Relaxed point defects in NiCo3Si4 (R3)

Each is one defect in a periodic cell, named by the atoms that it adds and removes. Nearby atoms may have rearranged, and its site needn't be the most stable one. Unless it was free, the lattice is the bulk crystal's, which may come from another functional.

Ga in place of one Co atom (Co26GaNi9Si36), relaxed in r2SCAN:
72
Lattice="3.1058 -5.3795 -7.6402 3.1058 5.3795 -7.6402 6.2117 0 7.6402" pbc="T T T"
Ni 6.225 -0.035 -14.147
Si 5.605 -1.482 -12.33
Si 7.774 0.206 -12.322
Si 5.323 1.062 -12.282
Co 7.13 -1.281 -10.562
Co 6.87 1.436 -10.558
Co 4.64 -0.178 -10.547
Si 5.26 -2.339 -9.78
Si 8.712 0.34 -9.785
Si 4.681 2.01 -9.802
Si 6.215 -0.004 -8.836
Co 4.683 -3.748 -8.026
Co 6.849 -2.151 -8.017
Co 4.054 0.538 -8.044
Co 10.239 0.495 -8.042
Co 7.727 1.64 -8.035
Co 3.758 3.235 -8.041
Si 8.343 -0.575 -7.252
Si 4.647 -1.581 -7.238
Si 5.604 2.138 -7.224
Ni 6.194 -0.001 -6.498
Si 6.201 -3.575 -6.293
Si 9.202 1.66 -6.345
Si 3.102 1.809 -6.308
Co 3.917 -3.051 -5.475
Co 7.729 -1.945 -5.473
Co 3.679 -0.371 -5.492
Co 9.939 -0.378 -5.48
Co 7.13 2.311 -5.468
Co 4.637 3.422 -5.472
Si 5.596 -1.434 -4.696
Si 7.753 0.205 -4.673
Si 5.259 1.244 -4.687
Ni 6.187 -3.562 -3.969
Ni 3.128 1.801 -3.959
Ni 9.374 1.844 -4.048
Si 9.299 -1.792 -3.751
Si 6.191 3.585 -3.744
Si 3.221 -1.762 -3.643
Co 7.116 -1.271 -2.903
Co 4.669 -0.137 -2.921
Co 6.872 1.445 -2.926
Si 7.754 -3.363 -2.156
Si 8.734 0.372 -2.176
Si 8.376 3.05 -2.158
Si 5.27 -2.335 -2.11
Si 2.527 0.346 -2.136
Si 4.67 2.009 -2.133
Ni 3.122 -1.79 -1.358
Ni 9.317 -1.779 -1.429
Ni 6.21 3.589 -1.418
Si 6.217 0.018 -1.181
Co 4.048 0.514 -0.372
Co 7.744 1.664 -0.403
Co 6.923 -2.153 -0.281
Si 8.79 -3.361 0.238
Si 8.368 -0.432 0.293
Si 4.676 -1.584 0.437
Si 2.156 -0.55 0.408
Si 5.605 2.13 0.402
Si 7.762 3.792 0.399
Ni 6.222 -0.03 1.189
Ga 7.79 -2.017 2.132
Co 3.713 -0.325 2.172
Co 7.113 2.313 2.158
Si 5.497 -1.399 3.031
Si 7.763 0.292 2.985
Si 5.235 1.266 2.967
Co 7.186 -1.285 4.649
Co 4.628 -0.14 4.734
Co 6.861 1.449 4.737
Si 6.226 -0.032 6.423

Ga in place of one Ni atom (Co27GaNi8Si36), relaxed in r2SCAN:
72
Lattice="3.1058 -5.3795 -7.6402 3.1058 5.3795 -7.6402 6.2117 0 7.6402" pbc="T T T"
Ga 6.212 0 -14.11
Si 5.56 -1.543 -12.206
Si 7.874 0.207 -12.206
Si 5.201 1.336 -12.206
Co 7.144 -1.288 -10.549
Co 4.63 -0.163 -10.549
Co 6.861 1.451 -10.549
Si 5.263 -2.352 -9.752
Si 8.723 0.355 -9.752
Si 4.649 1.998 -9.752
Si 6.212 0 -8.838
Co 4.62 -3.797 -7.997
Co 6.852 -2.152 -8.016
Co 4.028 0.521 -8.016
Co 10.296 0.52 -7.997
Co 7.755 1.631 -8.016
Co 3.719 3.277 -7.997
Si 4.668 -1.597 -7.235
Si 8.367 -0.539 -7.235
Si 5.601 2.136 -7.235
Ni 6.212 0 -6.514
Si 6.207 -3.596 -6.3
Si 3.099 1.802 -6.3
Si 9.328 1.794 -6.3
Co 3.982 -3.148 -5.488
Co 7.751 -1.941 -5.484
Co 3.761 -0.363 -5.484
Co 10.052 -0.357 -5.488
Co 7.123 2.304 -5.484
Co 4.6 3.504 -5.488
Si 5.613 -1.455 -4.705
Si 7.771 0.209 -4.705
Si 5.251 1.246 -4.705
Ni 6.235 -3.559 -3.959
Ni 3.118 1.76 -3.959
Ni 9.283 1.8 -3.959
Si 3.116 -1.781 -3.759
Si 9.302 -1.79 -3.759
Si 6.217 3.571 -3.759
Co 7.132 -1.275 -2.943
Co 4.648 -0.16 -2.943
Co 6.856 1.434 -2.943
Si 7.776 -3.367 -2.149
Si 5.257 -2.334 -2.145
Si 2.514 0.329 -2.149
Si 8.71 0.34 -2.145
Si 4.668 1.993 -2.145
Si 8.346 3.038 -2.149
Ni 3.109 -1.809 -1.431
Ni 9.33 -1.782 -1.431
Ni 6.196 3.591 -1.431
Si 6.212 0 -1.221
Co 6.839 -2.127 -0.397
Co 4.056 0.52 -0.397
Co 7.74 1.607 -0.397
Si 8.706 -3.125 0.358
Si 4.675 -1.592 0.402
Si 2.259 -0.598 0.358
Si 8.358 -0.534 0.402
Si 5.601 2.126 0.402
Si 7.671 3.722 0.358
Ni 6.212 0 1.126
Co 7.742 -1.94 2.164
Co 3.767 -0.355 2.164
Co 7.126 2.295 2.164
Si 5.607 -1.45 2.943
Si 7.77 0.202 2.943
Si 5.258 1.248 2.943
Co 7.13 -1.299 4.701
Co 4.628 -0.146 4.701
Co 6.877 1.445 4.701
Si 6.212 0 6.344

Ga in place of one Si atom (Co27GaNi9Si35), relaxed in r2SCAN:
72
Lattice="3.1058 -5.3795 -7.6402 3.1058 5.3795 -7.6402 6.2117 0 7.6402" pbc="T T T"
Ni 6.181 -0.008 -14.197
Si 5.624 -1.461 -12.328
Ga 7.771 0.218 -12.325
Si 5.267 1.251 -12.327
Co 4.645 -0.152 -10.569
Co 7.111 -1.327 -10.53
Co 6.84 1.476 -10.519
Si 5.243 -2.348 -9.772
Si 8.705 0.344 -9.787
Si 4.664 2.003 -9.777
Si 6.211 -0.003 -8.847
Co 4.637 -3.742 -8.02
Co 6.865 -2.156 -8.004
Co 4.02 0.502 -8.022
Co 10.222 0.508 -8.027
Co 7.746 1.642 -8.012
Co 3.757 3.223 -8.028
Si 4.666 -1.583 -7.234
Si 8.356 -0.548 -7.234
Si 5.611 2.125 -7.236
Ni 6.213 -0.002 -6.512
Si 6.206 -3.589 -6.29
Si 3.104 1.789 -6.303
Si 9.322 1.791 -6.303
Co 4.002 -3.011 -5.491
Co 7.753 -1.939 -5.473
Co 9.98 -0.357 -5.474
Co 3.758 -0.348 -5.471
Co 7.134 2.29 -5.475
Co 4.642 3.381 -5.489
Si 5.613 -1.448 -4.685
Si 7.777 0.208 -4.686
Si 5.254 1.243 -4.685
Ni 3.103 1.785 -3.962
Ni 9.325 1.789 -3.967
Ni 6.247 -3.543 -3.948
Si 3.103 -1.784 -3.75
Si 9.323 -1.791 -3.756
Si 6.208 3.583 -3.768
Co 7.131 -1.274 -2.925
Co 4.642 -0.146 -2.925
Co 6.871 1.435 -2.927
Si 7.771 -3.377 -2.139
Si 5.251 -2.333 -2.136
Si 2.503 0.338 -2.135
Si 8.722 0.339 -2.141
Si 4.668 1.995 -2.13
Si 8.354 3.04 -2.143
Ni 3.104 -1.784 -1.411
Ni 9.315 -1.794 -1.421
Ni 6.208 3.588 -1.425
Si 6.213 0.002 -1.209
Co 6.868 -2.15 -0.382
Co 4.02 0.507 -0.38
Co 7.745 1.643 -0.381
Si 8.716 -3.248 0.406
Si 4.674 -1.586 0.4
Si 2.141 -0.555 0.416
Si 8.36 -0.547 0.407
Si 5.611 2.129 0.41
Si 7.762 3.791 0.403
Ni 6.224 0.003 1.122
Co 3.816 -0.379 2.142
Co 7.744 -1.938 2.165
Co 7.128 2.301 2.167
Si 5.621 -1.464 2.954
Si 7.772 0.21 2.955
Si 5.252 1.245 2.951
Co 7.124 -1.284 4.71
Co 4.633 -0.151 4.706
Co 6.863 1.434 4.712
Si 6.205 -0.002 6.42
